Relaxed surfaces of VSbAl2Li8Zn4S16 (P2)

Miller indices refer to the conventional cell with roughly a = 7.9 Å, b = 10.4 Å, c = 7.9 Å, beta = 90.0°. A slab's termination, or an adsorbate's site, needn't be the most stable one. Unless it was free, the lattice is the bulk crystal's, which may come from another functional.

A (111) slab (6 Al, 24 Li, 48 S, 3 Sb, 3 V and 12 Zn atoms), relaxed in r2SCAN+rVV10 with the first 38 atoms held:
96
Lattice="11.148 0 0 5.5713 11.7684 0 0 0 29.3027" pbc="T T F"
S 6.995 1.197 11.615
Li 2.791 5.098 12.205
Li 8.365 5.167 12.242
Li 11.151 10.953 12.189
Li 5.577 11.082 12.258
S 7.049 9.172 12.819
S 4.265 3.35 12.907
S 9.999 3.379 12.941
S 12.629 9.197 12.899
Li 11.163 7.398 13.35
Li 2.713 1.646 13.388
Li 5.567 7.322 13.493
Li 8.446 1.542 13.582
S 6.933 5.496 14.094
S 15.286 11.393 14.103
S 12.482 5.488 14.245
S 9.736 11.583 14.185
Al 5.579 3.802 14.672
V 11.153 3.848 14.697
Sb 8.365 9.729 14.695
Al 13.939 9.677 14.667
S 4.101 7.937 15.241
S 1.16 2.125 15.273
S 6.894 2.08 15.268
S 9.681 7.857 15.265
Zn 5.787 0.213 15.914
Zn 10.949 0.22 15.901
Zn 2.985 6.081 15.913
Zn 8.174 6.093 15.889
S 9.825 4.376 16.314
S 4.226 4.253 16.404
S 12.593 10.152 16.409
S 6.995 10.326 16.524
Li 8.368 2.458 17.114
Li 5.579 8.313 17.098
Li 2.794 2.527 17.151
Li 11.153 8.442 17.167
S 12.626 6.532 17.728
Li 5.708 1.552 7.726
S 1.538 0.301 7.818
Li 11.345 2.138 7.831
S 12.929 11.721 7.915
S 10.22 5.334 8.06
S 4.344 6.462 8.064
Li 14.092 9.567 8.227
Li 3.273 4.493 8.899
Li 11.268 10.24 8.913
Li 6.079 10.367 8.947
S 9.76 3.442 9.019
S 12.42 8.208 9.139
S 4.156 2.352 9.184
S 7.016 8.177 9.293
Li 8.41 6.153 9.356
Al 2.666 0.694 9.669
Sb 8.616 0.816 9.823
Al 11.322 6.387 9.769
V 5.526 6.638 9.769
S 6.594 4.834 10.267
S 15.224 10.391 10.299
S 12.686 4.78 10.407
S 9.561 10.733 10.382
Zn 11.289 3.057 10.874
Zn 5.427 2.808 11.036
Zn 13.742 8.669 11.007
Zn 8.551 8.804 10.996
S 1.302 1.161 11.422
S 9.79 6.886 11.37
S 4.243 7.061 11.479
S 9.849 0.732 17.808
S 7.085 6.582 17.818
S 4.472 0.754 17.888
Li 5.618 4.798 18.295
Li 13.85 10.839 18.327
Li 11.129 4.751 18.423
Li 8.469 10.729 18.433
S 12.443 2.85 18.975
S 9.655 8.779 19.005
S 15.289 8.943 19.021
S 6.924 2.843 19.224
Sb 13.959 7.062 19.616
Al 11.09 1.122 19.651
V 5.603 1.208 19.676
Al 8.346 6.97 19.678
S 6.869 11.149 20.115
Zn 3.025 3.384 20.204
S 9.752 5.326 20.217
S 4.212 5.308 20.332
Zn 11.385 9.178 20.282
S 12.344 11.304 20.323
Zn 6.013 9.078 20.388
Zn 8.942 3.307 20.51
S 4.275 1.799 21.314
S 9.806 1.509 21.39
S 7.075 7.485 21.409
S 12.654 7.704 21.431
Li 8.386 11.725 21.713

A (11-1) slab (6 Al, 24 Li, 48 S, 3 Sb, 3 V and 12 Zn atoms), relaxed in r2SCAN+rVV10 with the first 39 atoms held:
96
Lattice="11.1475 0 0 -5.571 11.7685 0 0 0 29.2709" pbc="T T F"
S -1.461 3.816 11.584
Li -0.003 1.824 12.12
Li 2.786 7.738 12.136
Li 5.571 1.953 12.189
Li -2.788 7.806 12.173
S 4.172 0.009 12.814
S 9.687 0.058 12.848
S 1.339 5.977 12.861
S 6.896 5.937 13.022
Zn 2.792 4.273 13.203
Zn 5.586 10.138 13.208
Zn -0.015 9.955 13.547
Zn 8.35 4.078 13.566
S 7.048 2.282 14.001
S -1.314 8.156 13.987
S 4.397 8.201 14.04
S 1.456 2.475 14.078
Al 8.357 0.548 14.598
Sb 2.783 0.6 14.626
Al -0.003 6.442 14.603
V 5.571 6.487 14.628
S 4.246 4.845 15.054
S -4.177 10.531 15.132
S -1.344 4.732 15.176
S 1.455 10.586 15.154
Li 5.68 2.951 15.801
Li -2.708 8.674 15.816
Li 2.703 8.685 15.797
Li -0.114 2.876 15.94
S 9.665 1.005 16.374
S 1.308 6.873 16.372
S 6.745 6.942 16.381
S 4.11 1.176 16.493
Li 8.357 5.098 17.045
Li -0.003 10.953 17.029
Li 2.783 5.166 17.082
Li 5.571 11.081 17.098
S 4.172 9.137 17.724
S -1.461 9.187 17.757
Li 0.102 4.195 7.429
S 4.059 2.721 7.847
S 9.643 2.543 7.896
S 6.863 8.623 7.851
S 1.299 8.656 8.122
Zn 5.203 1.198 8.877
S 4.182 10.769 8.912
Zn -0.232 0.849 9.019
S 1.491 4.97 9.047
S 7.013 5.082 8.998
Zn -3.125 7.178 8.954
Zn 2.514 6.96 9.073
S -1.203 10.808 9.086
Al 2.832 3.214 9.615
Al 5.568 9.145 9.572
Sb 8.332 3.284 9.713
V 0.006 9.155 9.715
S -1.258 7.408 10.216
S 7.025 1.36 10.262
S 1.476 1.499 10.27
S 4.273 7.403 10.309
Li 0.109 5.519 10.908
Li 5.48 5.48 10.931
Li 2.931 11.196 10.863
Li -2.891 11.284 10.856
S 4.087 3.648 11.447
S -4.304 9.502 11.429
S 1.181 9.582 11.491
S 6.97 3.345 17.772
S 1.308 3.264 17.901
Zn 8.413 1.619 18.126
Zn 0.084 7.57 18.175
Zn 2.688 1.402 18.43
Zn 5.464 7.269 18.399
S -4.132 11.336 18.828
S 4.202 5.446 18.911
S -1.026 5.567 19.107
S 1.559 11.653 19.227
Al 5.553 3.716 19.46
Al -2.838 9.566 19.515
V 0.089 3.787 19.618
Sb 2.958 9.745 19.67
S 7.05 7.715 19.919
S 4.288 1.9 19.957
S 9.846 2.149 20.026
S 1.332 8.122 20.173
Li 2.395 6.01 20.267
Li 0.087 0.23 20.586
Li 8.008 5.66 20.626
Li -0.635 11.438 20.607
Li 7.622 2.026 21
S 1.381 4.056 21.267
S 6.463 4.016 21.469
S 4.27 10.231 21.525
S -2.219 10.063 21.556
Li 6.671 9.188 21.728
Li 4.025 3.399 21.752

A (100) slab (4 Al, 16 Li, 32 S, 2 Sb, 2 V and 8 Zn atoms), relaxed in r2SCAN+rVV10 with the first 25 atoms held:
64
Lattice="7.8807 0 0 0 10.3648 0 0 0 30.5274" pbc="T T F"
Li -0.001 0.002 13.287
Al 3.94 0.053 13.287
S 1.907 3.796 13.256
S 5.972 3.796 13.318
Sb -0.001 5.187 13.287
Li 3.94 5.296 13.287
S 2.055 9.2 13.317
S 5.824 9.2 13.257
Zn 2.096 7.824 15.112
S 3.959 1.287 15.165
S 0.051 6.566 15.199
Li 5.845 7.877 15.209
Li 1.991 2.56 15.392
Zn 5.77 2.626 15.409
S 3.925 6.507 15.363
S 7.76 1.246 15.477
S 1.769 9.135 17.12
V -0.001 0.001 17.229
Li 3.94 0.08 17.229
S 5.818 4.002 17.203
Li -0.001 5.15 17.229
Al 3.94 5.247 17.229
S 2.062 4.002 17.256
S 6.11 9.135 17.339
S 0.12 1.246 18.982
S 3.932 1.038 7.099
S 7.737 1.208 7.649
Li 2.103 2.249 7.602
Zn 5.577 2.115 7.904
S 5.874 4.01 9.188
S 1.682 9.089 9.221
Li 3.85 10.348 9.18
S 2.065 3.943 9.348
Li 0.046 5.182 9.446
S 6.053 9.091 9.407
V 7.846 10.29 9.355
Al 3.979 4.865 9.834
S 0.052 1.217 11.167
Zn 1.99 2.469 11.202
Li 5.939 2.515 11.192
S 3.968 6.54 11.219
Li 2.005 7.945 11.327
S 3.918 1.288 11.38
S 7.84 6.58 11.388
Zn 5.848 7.913 11.399
Li 5.92 2.639 19.122
Zn 2.052 2.703 19.105
S 3.951 6.517 19.12
S 3.917 1.322 19.271
S 7.853 6.482 19.278
Zn 5.873 7.709 19.332
Li 1.956 7.833 19.284
Al 3.896 10.067 20.714
Li 7.829 0.135 21.108
S 1.928 3.689 21.189
Sb 7.866 5.026 21.209
S 5.832 9.179 21.18
S 6.035 3.631 21.287
Li 4.038 5.14 21.288
S 1.99 9.245 21.358
Zn 2.279 7.343 22.651
Li 5.799 7.536 22.957
S 0.128 6.459 23.055
S 3.984 6.268 23.335

A (111) slab (6 Al, 24 Li, 48 S, 3 Sb, 3 V and 12 Zn atoms), relaxed in r2SCAN+rVV10 with the first 38 atoms held:
96
Lattice="11.148 0 0 5.5713 11.7684 0 0 0 29.2711" pbc="T T F"
S 6.995 1.197 11.599
Li 2.791 5.098 12.189
Li 8.365 5.167 12.226
Li 11.151 10.953 12.173
Li 5.577 11.082 12.242
S 7.049 9.172 12.803
S 4.265 3.35 12.891
S 9.999 3.379 12.925
S 12.629 9.197 12.883
Li 11.163 7.398 13.334
Li 2.713 1.646 13.372
Li 5.567 7.322 13.477
Li 8.446 1.542 13.566
S 6.933 5.496 14.078
S 15.286 11.393 14.087
S 12.482 5.488 14.229
S 9.736 11.583 14.169
Al 5.579 3.802 14.656
V 11.153 3.848 14.681
Sb 8.365 9.729 14.679
Al 13.939 9.677 14.651
S 4.101 7.937 15.225
S 9.681 7.857 15.249
S 1.16 2.125 15.257
S 6.894 2.08 15.253
Zn 5.787 0.213 15.899
Zn 10.949 0.22 15.886
Zn 2.985 6.081 15.897
Zn 8.174 6.093 15.873
S 9.825 4.376 16.298
S 4.226 4.253 16.388
S 12.593 10.152 16.394
S 6.995 10.326 16.508
Li 2.794 2.527 17.135
Li 8.368 2.458 17.098
Li 5.579 8.313 17.082
Li 11.153 8.442 17.151
S 12.626 6.532 17.712
Li 4.64 0.864 7.404
S 7.015 0.067 7.73
S 8.043 11.419 7.662
S 9.697 6.625 7.874
Li 8.597 8.846 7.927
S 4.484 6.263 8.08
Li 14.731 8.541 8.346
Li 8.551 4.739 8.594
Li 3.016 4.37 8.819
Li 11.407 10.048 8.819
Li 6.147 11.056 9.042
S 9.664 2.462 9.112
S 4.212 2.345 9.182
S 12.606 8.131 9.163
S 6.75 8.404 9.509
Sb 8.214 0.682 9.624
Al 11.036 6.545 9.606
Al 3.024 0.489 9.664
V 5.606 6.597 9.825
S 15.165 10.545 10.124
S 12.347 4.757 10.232
S 6.769 4.83 10.323
S 9.782 10.491 10.438
Zn 11.297 2.838 10.813
Zn 5.46 2.914 11
Zn 13.744 8.663 11.033
Zn 8.575 8.658 11.072
S 1.406 0.942 11.211
S 9.838 6.866 11.51
S 4.23 7.001 11.47
S 4.443 0.735 17.829
S 9.878 0.738 17.816
S 7.05 6.579 17.774
Li 11.174 4.692 18.318
Li 5.588 4.811 18.295
Li 13.897 10.813 18.288
Li 8.427 10.755 18.509
S 12.448 2.841 18.973
S 9.649 8.759 18.967
S 6.889 2.881 19.108
S 15.334 8.941 19.114
V 5.609 1.183 19.603
Al 8.297 6.998 19.603
Sb 13.99 7.062 19.579
Al 11.138 1.068 19.686
S 9.66 5.243 20.042
Zn 3.086 3.287 20.148
Zn 11.333 9.325 20.25
S 6.965 11.21 20.26
S 12.426 11.316 20.271
Zn 8.813 3.183 20.388
S 4.171 5.286 20.361
Zn 6.153 9.178 20.497
S 4.311 1.692 21.199
S 9.833 1.563 21.401
S 7.076 7.402 21.378
S 12.611 7.753 21.399
Li 10.981 6.018 21.725

A (010) slab (2 Al, 8 Li, 16 S, 1 Sb, 1 V and 4 Zn atoms), relaxed in r2SCAN+rVV10 with the first 12 atoms held:
32
Lattice="7.8807 0 0 -0.0004 7.8846 0 0 0 24.978" pbc="T T F"
S 2.062 0.027 11.155
S 5.818 7.858 11.155
S 1.908 3.912 11.361
S 5.973 3.973 11.361
Zn 2.11 1.82 12.531
Zn 5.77 6.064 12.531
Li 5.889 1.837 12.597
Li 1.992 6.047 12.597
S 0.12 1.752 13.911
S 3.921 2.065 13.869
S 3.959 5.82 13.869
S 7.76 6.132 13.911
Li 5.81 5.798 7.677
S 0.134 5.809 8.476
S 3.847 1.744 8.602
S 0.099 2.081 8.629
S 3.786 5.918 8.574
Zn 5.899 1.659 9.156
Li 3.809 3.929 9.778
Al 3.83 7.698 9.818
Sb 0.039 4.052 9.963
Li 0.111 7.734 9.967
Li 4.03 0.042 15.143
Al 4.063 3.9 15.138
V 7.875 0.047 15.194
Zn 1.471 5.715 15.607
Li 7.581 2.923 16.049
S 6.215 0.305 16.39
S 2.089 3.8 16.417
S 1.771 7.798 16.446
S 5.653 4.054 16.64
Li 3.837 4.138 17.945

A (111) slab (10 Al, 40 Li, 80 S, 5 Sb, 5 V and 20 Zn atoms), relaxed in r2SCAN+rVV10 with the first 62 atoms held:
160
Lattice="11.148 0 0 5.5713 11.7684 0 0 0 39.1206" pbc="T T F"
V 11.153 3.848 14.697
Sb 8.365 9.729 14.695
S 4.101 7.937 15.241
S 1.16 2.125 15.273
S 6.894 2.08 15.268
S 9.681 7.857 15.265
Zn 5.787 0.213 15.914
Zn 10.949 0.22 15.901
Zn 2.985 6.081 15.913
Zn 8.174 6.093 15.889
S 9.825 4.376 16.314
S 4.226 4.253 16.404
S 12.593 10.152 16.409
S 6.995 10.326 16.524
Li 8.368 2.458 17.114
Li 5.579 8.313 17.098
Li 2.794 2.527 17.151
Li 11.153 8.442 17.167
S 12.626 6.532 17.728
S 9.842 0.71 17.816
S 7.058 6.557 17.808
S 4.428 0.739 17.85
Li 5.592 4.759 18.259
Li 13.861 10.775 18.297
Li 11.144 4.682 18.402
Li 8.446 10.671 18.49
S 1.362 2.856 19.003
S 9.714 8.753 19.012
S 15.312 8.944 19.094
S 6.911 2.848 19.154
V 5.582 1.208 19.606
Al 11.156 1.162 19.581
Al 8.368 7.037 19.576
Sb 13.942 7.089 19.604
S 4.11 5.217 20.174
S 9.678 5.297 20.15
S 6.894 11.209 20.177
S 12.308 11.253 20.182
Zn 8.562 3.441 20.822
Zn 2.603 3.454 20.798
Zn 5.787 9.341 20.823
Zn 10.949 9.348 20.81
S 4.254 1.736 21.223
S 9.803 1.614 21.313
S 7.021 7.512 21.318
S 12.571 7.686 21.432
Li 11.156 5.673 22.007
Li 8.368 11.587 22.023
Li 5.582 5.802 22.076
Li 13.942 11.655 22.06
S 7.054 3.892 22.637
S 12.635 3.917 22.717
S 9.842 9.839 22.725
S 15.576 9.867 22.759
Li 11.169 2.119 23.167
Li 8.29 8.135 23.206
Li 5.573 2.042 23.311
Li 14.022 8.031 23.399
S 6.938 0.216 23.912
S 4.143 6.113 23.921
S 9.741 6.304 24.003
S 1.34 0.208 24.063
Li 5.565 1.398 7.678
S 1.618 0.228 7.777
Li 11.433 2.069 7.834
S 12.902 11.667 7.839
S 10.479 5.355 8.101
S 4.35 6.461 8.111
Li 14.099 9.518 8.193
Li 6.127 10.302 8.895
S 9.943 3.487 9.015
Li 11.301 10.219 8.964
Li 3.264 4.534 9.085
S 4.142 2.357 9.182
S 7.106 8.131 9.233
S 12.459 8.211 9.194
Li 8.512 6.059 9.306
Al 2.687 0.667 9.655
Sb 8.645 0.793 9.693
V 5.59 6.641 9.77
Al 11.421 6.391 9.9
S 15.246 10.387 10.229
S 6.622 4.805 10.252
S 9.587 10.734 10.412
S 12.807 4.895 10.734
Zn 11.393 3.135 10.917
Zn 5.472 2.764 11.01
Zn 8.58 8.786 10.985
Zn 13.763 8.709 11.051
S 1.268 1.14 11.36
S 9.764 6.846 11.38
S 7.057 1.123 11.514
S 4.362 7.172 11.494
Li 8.29 5.099 12.217
Li 11.166 11.037 12.232
Li 5.521 11.069 12.189
Li 3.081 5.287 12.529
S 7.072 9.189 12.804
S 4.304 3.301 12.89
S 10.01 3.408 12.923
S 12.575 9.189 12.914
Li 2.631 1.653 13.274
Li 11.115 7.355 13.319
Li 8.405 1.528 13.522
Li 5.631 7.371 13.541
S 6.928 5.494 14.096
S 15.283 11.387 14.089
S 9.701 11.613 14.205
S 12.462 5.514 14.297
Al 5.58 3.785 14.672
Al 13.928 9.674 14.66
Al 2.793 4.398 24.491
Sb 8.372 4.448 24.503
V 5.579 10.34 24.513
Al 11.153 10.293 24.5
S 4.098 2.642 25.029
S 9.676 2.568 25.059
S 6.729 8.6 25.059
S 12.468 8.563 25.083
Zn 2.998 0.787 25.733
Zn 8.171 0.805 25.718
Zn 5.376 6.712 25.715
Zn 11.371 6.695 25.737
S 15.407 10.868 26.135
S 12.608 4.874 26.259
S 6.996 5.041 26.325
S 9.826 10.745 26.268
Li 5.593 3.004 26.852
Li 11.147 3.13 26.927
Li 8.363 8.969 26.867
Li 13.922 8.962 26.927
S 1.525 1.255 27.549
S 7.096 1.304 27.643
S 4.276 7.237 27.616
S 10.057 7.245 27.701
Li 8.484 5.444 28.229
Li 2.73 5.565 28.164
Li 5.588 11.246 28.234
Li 11.212 11.295 28.154
S 6.896 9.33 28.733
S 9.679 3.495 28.788
S 4.182 3.662 28.81
S 12.517 9.337 29.042
Sb 2.849 1.795 29.435
Al 5.539 7.621 29.445
Al 8.375 1.699 29.49
V 11.189 7.703 29.487
S 6.894 5.878 29.912
S 9.781 0.053 30.023
Zn 8.612 9.878 29.975
Zn 11.404 3.906 30.069
S 12.356 6.032 30.143
S 4.225 0.031 30.173
Zn 6.047 3.805 30.184
Zn 14.542 9.803 30.317
S 9.857 8.301 31.114
S 7.108 2.222 31.221
S 1.533 2.451 31.236
S 4.272 8.011 31.195
Li 8.389 6.467 31.525

A (11-1) slab (10 Al, 40 Li, 80 S, 5 Sb, 5 V and 20 Zn atoms), relaxed in r2SCAN+rVV10 with the first 62 atoms held:
160
Lattice="11.1475 0 0 -5.571 11.7685 0 0 0 39.0892" pbc="T T F"
S 4.246 4.845 15.054
S -4.177 10.531 15.132
S -1.344 4.732 15.176
S 1.455 10.586 15.154
Li 5.68 2.951 15.801
Li -2.708 8.674 15.816
Li 2.703 8.685 15.797
Li -0.114 2.876 15.94
S 9.665 1.005 16.374
S 1.308 6.873 16.372
S 6.745 6.942 16.381
S 4.11 1.176 16.493
Li 8.357 5.098 17.045
Li -0.003 10.953 17.029
Li 2.783 5.166 17.082
Li 5.571 11.081 17.098
S 4.172 9.137 17.724
S 6.91 3.337 17.771
S -1.461 9.187 17.757
S 1.319 3.297 17.931
Zn 8.363 1.633 18.112
Zn 0.009 7.498 18.117
Zn 2.774 1.438 18.475
Zn 5.556 7.315 18.456
S 4.257 5.515 18.897
S -1.179 5.561 18.949
S -4.1 11.41 18.91
S 1.456 11.603 18.987
V -0.005 3.847 19.537
Al 5.568 3.801 19.512
Al -2.791 9.676 19.507
Sb 2.783 9.728 19.535
S 9.818 2.205 19.963
S 1.394 7.891 20.041
S 4.227 2.092 20.085
S 7.026 7.946 20.063
Li 0.103 0.311 20.71
Li 2.863 6.034 20.726
Li 8.274 6.045 20.706
Li 5.457 0.236 20.849
S 6.879 4.233 21.282
S 1.168 4.302 21.29
S -1.482 10.134 21.283
S 4.11 10.305 21.402
Li 5.568 8.313 21.938
Li 2.78 2.458 21.954
Li 8.354 2.526 21.991
Li -0.005 8.441 22.007
S -1.405 6.497 22.633
S 1.333 0.697 22.68
S 4.11 6.547 22.666
S 6.89 0.657 22.841
Zn 5.58 4.858 23.026
Zn -2.785 10.761 23.021
Zn -0.02 4.675 23.365
Zn 2.774 10.566 23.384
S -1.319 2.875 23.806
S 1.471 8.77 23.819
S 4.392 2.921 23.858
S -4.121 8.963 23.896
Al -0.008 1.161 24.421
Al 2.78 7.036 24.416
Li 0.08 4.184 7.456
S 9.625 2.524 7.918
S 4.005 2.685 7.86
S 6.824 8.57 7.857
S 1.271 8.632 8.14
Zn 5.164 1.174 8.89
S 4.177 10.761 8.902
S 6.992 5.066 8.986
Zn -3.139 7.161 8.981
Zn -0.249 0.844 9.065
S 1.471 4.96 9.072
Zn 2.484 6.954 9.134
S -1.239 10.781 9.085
Al 2.805 3.201 9.64
Al 5.542 9.127 9.576
Sb 8.291 3.259 9.718
V -0.023 9.138 9.727
S -1.28 7.392 10.249
S 6.985 1.336 10.271
S 1.437 1.513 10.336
S 4.238 7.42 10.371
Li 2.913 11.186 10.841
Li -2.916 11.297 10.845
Li 0.073 5.478 10.932
Li 5.456 5.479 10.907
S 4.093 3.635 11.45
S -4.304 9.503 11.414
S 1.166 9.584 11.49
S -1.522 3.779 11.599
Li -0.018 1.856 12.222
Li 5.566 1.944 12.234
Li 2.794 7.795 12.242
Li -2.786 7.862 12.217
S 4.148 0.002 12.803
S 9.675 0.049 12.824
S 1.346 5.977 12.85
S 6.875 5.949 12.989
Zn 2.808 4.279 13.199
Zn 5.598 10.146 13.184
Zn -0.011 9.968 13.535
Zn 8.315 4.109 13.586
S 7.046 2.287 14.019
S -1.304 8.17 14.012
S 1.473 2.493 14.108
S 4.421 8.223 14.079
Al 8.359 0.543 14.592
Sb 2.783 0.598 14.629
Al -0.001 6.442 14.599
V 5.575 6.487 14.625
V 5.569 1.202 24.439
Sb -2.794 7.086 24.423
S 7.031 5.194 24.883
S -1.313 11.313 24.862
S 1.44 5.312 24.994
S 4.23 11.215 24.994
Li 2.632 3.364 25.626
Li 5.444 9.342 25.739
Li 0.172 9.452 25.666
Li 8.592 3.46 25.779
S 6.791 1.649 26.156
S 4.11 7.459 26.173
S 1.227 1.589 26.275
S -1.476 7.662 26.278
Li 5.419 5.604 26.66
Li -2.875 11.561 26.792
Li 0.105 5.794 26.95
Li 2.956 11.648 26.972
S 4.116 3.73 27.546
S 1.515 9.823 27.623
S -4.294 9.716 27.711
S -1.335 4.047 27.839
Zn 2.953 8.08 27.995
Zn 0.093 2.278 28.149
Zn 5.462 1.869 28.155
Zn -2.951 7.805 28.165
S 6.85 6.006 28.394
S 4.205 0.035 28.61
S 10.139 0.256 29.014
S 1.637 6.352 29.104
Al -0.027 10.083 29.225
Al 8.089 4.334 29.296
Sb 3.026 4.435 29.532
V 5.7 10.218 29.476
S 7.06 2.345 29.676
S -1.293 8.242 29.659
S 4.399 8.54 29.9
Li 2.48 0.657 30.052
S 1.423 2.796 30.099
Li -0.767 5.929 30.232
Li 7.95 0.213 30.343
Li 6.312 6.418 30.638
Li 2.124 8.443 30.835
S -4.104 10.483 31.09
S 0.83 10.379 31.262
S 4.367 4.911 31.359
S 8.405 5.111 31.354
Li -1.582 9.679 31.51
Li 6.5 3.65 31.556

A (111) slab (10 Al, 40 Li, 80 S, 5 Sb, 5 V and 20 Zn atoms), relaxed in r2SCAN+rVV10 with the first 62 atoms held:
160
Lattice="11.148 0 0 5.5713 11.7684 0 0 0 39.089" pbc="T T F"
V 11.153 3.848 14.681
Sb 8.365 9.729 14.679
S 4.101 7.937 15.225
S 9.681 7.857 15.249
S 1.16 2.125 15.257
S 6.894 2.08 15.253
Zn 5.787 0.213 15.899
Zn 10.949 0.22 15.886
Zn 2.985 6.081 15.897
Zn 8.174 6.093 15.873
S 9.825 4.376 16.298
S 4.226 4.253 16.388
S 12.593 10.152 16.394
S 6.995 10.326 16.508
Li 2.794 2.527 17.135
Li 8.368 2.458 17.098
Li 5.579 8.313 17.082
Li 11.153 8.442 17.151
S 12.626 6.532 17.712
S 4.428 0.739 17.834
S 9.842 0.71 17.8
S 7.058 6.557 17.792
Li 5.592 4.759 18.243
Li 13.861 10.775 18.281
Li 11.144 4.682 18.386
Li 8.446 10.671 18.475
S 1.362 2.856 18.987
S 9.714 8.753 18.996
S 6.911 2.848 19.138
S 15.312 8.944 19.078
V 5.582 1.208 19.59
Al 11.156 1.162 19.565
Al 8.368 7.037 19.56
Sb 13.942 7.089 19.588
S 9.678 5.297 20.134
S 4.11 5.217 20.158
S 6.894 11.209 20.161
S 12.308 11.253 20.166
Zn 8.562 3.441 20.806
Zn 2.603 3.454 20.782
Zn 5.787 9.341 20.808
Zn 10.949 9.348 20.795
S 4.254 1.736 21.207
S 9.803 1.614 21.297
S 7.021 7.512 21.302
S 12.571 7.686 21.417
Li 11.156 5.673 21.991
Li 8.368 11.587 22.007
Li 13.942 11.655 22.044
Li 5.582 5.802 22.06
S 7.054 3.892 22.621
S 12.635 3.917 22.701
S 9.842 9.839 22.709
S 15.576 9.867 22.743
Li 11.169 2.119 23.152
Li 8.29 8.135 23.19
Li 5.573 2.042 23.295
Li 14.022 8.031 23.384
S 6.938 0.216 23.896
S 4.143 6.113 23.905
S 1.34 0.208 24.047
S 9.741 6.304 23.987
Li 4.677 0.878 7.398
S 6.961 0.017 7.729
S 8.301 11.187 7.747
S 9.674 6.494 7.836
Li 8.513 8.594 7.819
S 4.457 6.374 8.074
Li 14.557 8.591 8.316
Li 8.466 4.68 8.595
Li 3.043 4.415 8.774
Li 11.135 10.107 8.849
S 9.628 2.451 9.003
Li 6.245 10.944 9.062
S 4.18 2.349 9.163
S 12.46 8.205 9.187
Sb 8.193 0.675 9.58
Al 10.986 6.529 9.59
S 6.791 8.436 9.578
Al 3.113 0.434 9.719
V 5.559 6.669 9.845
S 12.328 4.743 10.146
S 15.123 10.521 10.07
S 6.706 4.89 10.326
Zn 11.276 2.812 10.679
S 9.878 10.621 10.766
Zn 5.43 2.947 10.974
Zn 13.63 8.712 11.048
S 1.325 0.878 11.079
Zn 8.634 8.74 11.137
S 9.825 6.873 11.511
S 4.156 7.043 11.468
S 7.052 1.31 11.564
Li 2.653 5.059 12.091
Li 5.469 11.002 12.139
Li 8.381 5.148 12.232
Li 11.317 11.171 12.488
S 7.028 9.181 12.841
S 4.212 3.331 12.855
S 10.106 3.358 12.859
S 12.602 9.25 12.956
Li 2.574 1.582 13.151
Li 11.176 7.401 13.349
Li 5.558 7.296 13.484
Li 8.498 1.598 13.566
S 6.928 5.472 14.074
S 15.298 11.405 14.066
S 12.492 5.487 14.233
S 9.657 11.661 14.253
Al 5.547 3.786 14.635
Al 13.966 9.69 14.677
Al 2.796 4.397 24.472
Sb 8.36 4.46 24.498
V 5.576 10.338 24.494
Al 11.156 10.289 24.485
S 9.676 2.576 25.036
S 4.111 2.654 25.034
S 6.714 8.599 25.043
S 12.463 8.55 25.046
Zn 3.016 0.784 25.698
Zn 8.174 0.822 25.684
Zn 5.361 6.702 25.722
Zn 11.364 6.691 25.732
S 15.381 10.858 26.101
S 12.624 4.877 26.242
S 7.009 5.068 26.338
S 9.817 10.734 26.251
Li 5.558 3.089 26.89
Li 11.158 3.142 26.885
Li 8.355 8.942 26.851
Li 13.925 8.905 26.888
S 1.541 1.271 27.537
S 7.046 1.338 27.574
S 10.03 7.223 27.647
S 4.307 7.227 27.65
Li 2.765 5.537 28.142
Li 5.639 11.194 28.098
Li 11.189 11.325 28.138
Li 8.455 5.478 28.334
S 9.682 3.481 28.733
S 6.901 9.322 28.727
S 12.483 9.376 28.91
S 4.216 3.683 28.958
Al 8.323 1.735 29.387
Sb 2.876 1.797 29.414
V 11.199 7.683 29.416
Al 5.593 7.576 29.501
S 15.257 11.743 29.808
Zn 8.674 9.791 29.911
Zn 11.35 4.049 30.035
S 6.997 5.951 30.081
S 12.432 6.046 30.105
S 4.189 0.012 30.201
Zn 14.414 9.686 30.178
Zn 6.195 3.916 30.32
S 9.894 8.207 30.997
S 7.132 2.138 31.183
S 1.469 2.487 31.212
S 4.3 8.091 31.218
Li 10.966 0.765 31.518
